Relaxed structures: Cmcm La3TaO7(100) on Pnma MoO3(100)

1 cell of La3TaO7(100) on 4 of MoO3(100), with [010] along [010]; the film is strained by +0.7% and −2.1% in the plane and +0.5% along its normal. The learned potential PET-MAD placed the film on the substrate, for up to three pairs of terminations. DFT then relaxed up to 6 Å on each side of the interface, with the rest of the substrate held and the rest of the film rigid, and the same atoms of each slab alone.

The interface (24 La, 24 Mo, 128 O and 8 Ta atoms), relaxed in r2SCAN+rVV10:
184
Lattice="7.3737 0 0 0 7.8029 0 0 0 57.6" pbc="T T F"
O 0.919 0.112 7.173
O 4.606 0.112 7.173
O 0.919 4.014 7.173
O 4.606 4.014 7.173
Mo 0.919 0.282 8.829
Mo 4.606 0.282 8.829
Mo 0.919 4.184 8.829
Mo 4.606 4.184 8.829
O 0.918 2.015 9.046
O 4.605 2.015 9.046
O 0.918 5.917 9.046
O 4.605 5.917 9.046
O 2.762 3.886 9.37
O 6.449 3.886 9.37
O 2.762 7.787 9.37
O 6.449 7.787 9.37
O 0.917 0.001 11.207
O 4.604 0.001 11.207
O 0.917 3.903 11.207
O 4.604 3.903 11.207
O 2.76 1.88 11.507
O 6.447 1.88 11.507
O 2.76 5.781 11.507
O 6.447 5.781 11.507
Mo 2.764 3.609 11.735
Mo 6.451 3.609 11.735
Mo 2.764 7.51 11.735
Mo 6.451 7.51 11.735
O 2.765 3.767 13.4
O 6.452 3.767 13.4
O 2.765 7.669 13.4
O 6.452 7.669 13.4
O 0.922 1.817 13.995
O 4.609 1.817 13.995
O 0.922 5.718 13.995
O 4.609 5.718 13.995
Mo 0.922 1.651 15.661
Mo 4.609 1.651 15.661
Mo 0.922 5.553 15.661
Mo 4.609 5.553 15.661
O 0.922 3.819 15.883
O 4.609 3.819 15.883
O 0.922 7.721 15.883
O 4.609 7.721 15.883
O 2.765 1.95 16.191
O 6.452 1.95 16.191
O 2.765 5.852 16.191
O 6.452 5.852 16.191
O 0.922 1.951 18.012
O 4.609 1.951 18.012
O 0.922 5.853 18.012
O 4.609 5.853 18.012
O 2.765 0.082 18.32
O 6.452 0.082 18.32
O 2.765 3.984 18.32
O 6.452 3.984 18.32
Mo 2.765 2.25 18.542
Mo 6.452 2.25 18.542
Mo 2.765 6.152 18.542
Mo 6.452 6.152 18.542
O 2.765 2.085 20.208
O 6.452 2.085 20.208
O 2.765 5.986 20.208
O 6.452 5.986 20.208
O 0.922 0.134 20.803
O 4.609 0.134 20.803
O 0.922 4.035 20.803
O 4.609 4.035 20.803
Mo 0.916 0.306 22.465
Mo 4.602 0.302 22.464
Mo 0.919 4.206 22.465
Mo 4.601 4.203 22.464
O 0.885 2.035 22.672
O 4.628 2.033 22.687
O 0.937 5.935 22.676
O 4.579 5.934 22.684
O 2.762 0.05 22.989
O 2.763 3.881 23.007
O 6.441 3.942 23.004
O 6.439 7.793 23.018
O 0.909 3.856 24.761
O 0.912 7.787 24.76
O 4.604 3.882 24.855
O 4.599 7.772 24.863
O 2.753 5.796 25.043
O 6.426 1.897 25.134
O 6.462 5.785 25.225
O 2.767 1.886 25.296
Mo 2.747 3.67 25.349
Mo 6.452 7.561 25.328
Mo 6.457 3.658 25.351
Mo 2.736 7.542 25.364
O 6.581 3.74 27.045
O 2.599 3.983 26.999
O 2.571 7.506 27.041
O 6.586 7.792 27.006
La 1.397 5.684 28.985
La 6.359 1.78 29.081
O 4.321 1.642 29.701
O 3.361 5.556 29.741
O 1.324 3.495 29.895
O 6.278 7.405 29.995
O 1.59 7.742 30.099
O 6.016 3.816 30.248
La 3.653 3.534 31.038
La 3.994 7.455 31.075
O 0.642 5.61 31.44
O 7.111 1.709 31.5
Ta 0.135 3.686 31.472
Ta 0.211 7.568 31.47
O 4.042 1.644 32.672
O 1.684 3.34 32.687
O 3.698 5.53 32.674
O 6.111 7.242 32.756
O 1.483 0.01 32.922
O 6.418 3.96 33.049
La 6.032 1.663 33.892
La 1.67 5.543 33.878
La 2.417 1.677 34.42
La 5.296 5.578 34.42
O 0.373 1.676 35.508
O 7.34 5.579 35.508
O 5.237 0.009 35.554
O 5.232 3.344 35.55
O 2.475 3.909 35.554
O 2.482 7.247 35.55
O 3.364 1.676 36.953
La 0.17 3.627 36.953
Ta 3.856 3.628 36.955
O 4.349 5.578 36.953
La 0.17 7.529 36.955
Ta 3.857 7.529 36.953
O 5.237 0.009 38.355
O 0.374 1.677 38.4
O 5.231 3.344 38.356
O 2.476 3.91 38.353
O 7.339 5.578 38.4
O 2.482 7.245 38.358
La 2.418 1.677 39.488
La 5.295 5.579 39.487
La 6.104 1.677 40.035
La 1.609 5.578 40.035
O 4.06 1.676 41.123
O 3.653 5.579 41.123
O 1.55 0.009 41.169
O 1.545 3.344 41.166
O 6.162 3.909 41.169
O 6.169 7.247 41.165
O 7.051 1.676 42.569
Ta 0.169 3.628 42.57
La 3.857 3.627 42.568
O 0.662 5.578 42.568
Ta 0.17 7.529 42.568
La 3.857 7.529 42.57
O 1.55 0.009 43.97
O 4.061 1.677 44.015
O 1.544 3.344 43.971
O 6.163 3.91 43.968
O 3.652 5.578 44.016
O 6.169 7.245 43.973
La 6.105 1.677 45.103
La 1.608 5.579 45.103
La 2.32 1.676 45.614
La 5.394 5.579 45.612
O 5.25 0.008 46.7
O 5.24 3.345 46.684
O 2.461 3.908 46.7
O 2.473 7.246 46.687
O 0.34 1.679 46.839
O 0.001 5.582 46.838
O 3.4 1.675 48.042
Ta 3.86 3.623 48.023
O 4.313 5.576 48.046
Ta 3.853 7.525 48.024
La 0.183 3.636 48.393
La 0.155 7.537 48.396
O 5.2 3.463 49.478
O 2.525 3.788 49.491
O 2.513 7.364 49.483
O 5.19 7.687 49.49
O 0.636 1.679 49.786
O 7.073 5.579 49.785
La 2.64 1.672 50.382
La 5.071 5.57 50.383

The strained slab of Cmcm La3TaO7(100) alone (24 La, 56 O and 8 Ta atoms), relaxed in r2SCAN+rVV10:
88
Lattice="7.3737 0 0 0 7.8029 0 0 0 34.56" pbc="T T F"
La 6.264 1.621 6.641
La 1.384 5.524 6.644
O 4.262 1.674 7.237
O 3.387 5.577 7.239
O 6.226 3.753 7.492
O 1.425 7.654 7.497
O 1.536 3.446 7.593
O 6.116 7.346 7.587
La 3.892 3.647 8.663
La 3.762 7.547 8.665
O 7.063 1.65 8.98
Ta 0.151 3.592 9.004
O 0.582 5.551 8.983
Ta 0.122 7.494 9.005
O 4.002 1.678 10.2
O 3.644 5.578 10.201
O 6.079 3.894 10.282
O 1.562 7.796 10.287
O 1.474 3.325 10.388
O 6.162 7.229 10.381
La 5.989 1.67 11.428
La 1.659 5.571 11.428
La 2.384 1.664 11.942
La 5.263 5.565 11.942
O 0.34 1.663 13.03
O 7.307 5.566 13.03
O 5.199 3.331 13.072
O 2.442 3.896 13.076
O 2.449 7.234 13.072
O 5.204 7.799 13.076
O 3.331 1.663 14.475
La 0.137 3.614 14.475
Ta 3.823 3.615 14.477
O 4.316 5.565 14.475
La 0.137 7.516 14.477
Ta 3.824 7.516 14.474
O 0.341 1.664 15.922
O 5.198 3.331 15.878
O 2.443 3.897 15.875
O 7.306 5.565 15.922
O 2.449 7.232 15.88
O 5.204 7.799 15.877
La 2.385 1.663 17.01
La 5.262 5.566 17.009
La 6.071 1.664 17.557
La 1.576 5.565 17.557
O 4.027 1.663 18.645
O 3.62 5.566 18.645
O 1.512 3.331 18.687
O 6.128 3.896 18.691
O 6.136 7.234 18.687
O 1.517 7.799 18.691
O 7.018 1.663 20.091
Ta 0.136 3.615 20.092
La 3.824 3.614 20.09
O 0.629 5.565 20.09
Ta 0.137 7.516 20.09
La 3.824 7.516 20.092
O 4.028 1.664 21.537
O 1.511 3.331 21.493
O 6.13 3.897 21.49
O 3.619 5.565 21.537
O 6.136 7.232 21.495
O 1.517 7.799 21.492
La 6.072 1.663 22.625
La 1.575 5.566 22.625
La 2.287 1.663 23.136
La 5.361 5.566 23.134
O 5.207 3.332 24.206
O 2.428 3.894 24.222
O 2.44 7.233 24.208
O 5.217 7.798 24.221
O 0.307 1.666 24.361
O 7.342 5.569 24.36
Ta 3.827 3.61 25.545
Ta 3.82 7.512 25.546
O 3.367 1.662 25.564
O 4.28 5.563 25.567
La 0.15 3.623 25.914
La 0.122 7.524 25.918
O 5.167 3.45 27
O 2.491 3.775 27.012
O 2.48 7.351 27.004
O 5.157 7.674 27.011
O 0.603 1.666 27.308
O 7.04 5.566 27.307
La 2.607 1.659 27.904
La 5.038 5.557 27.905
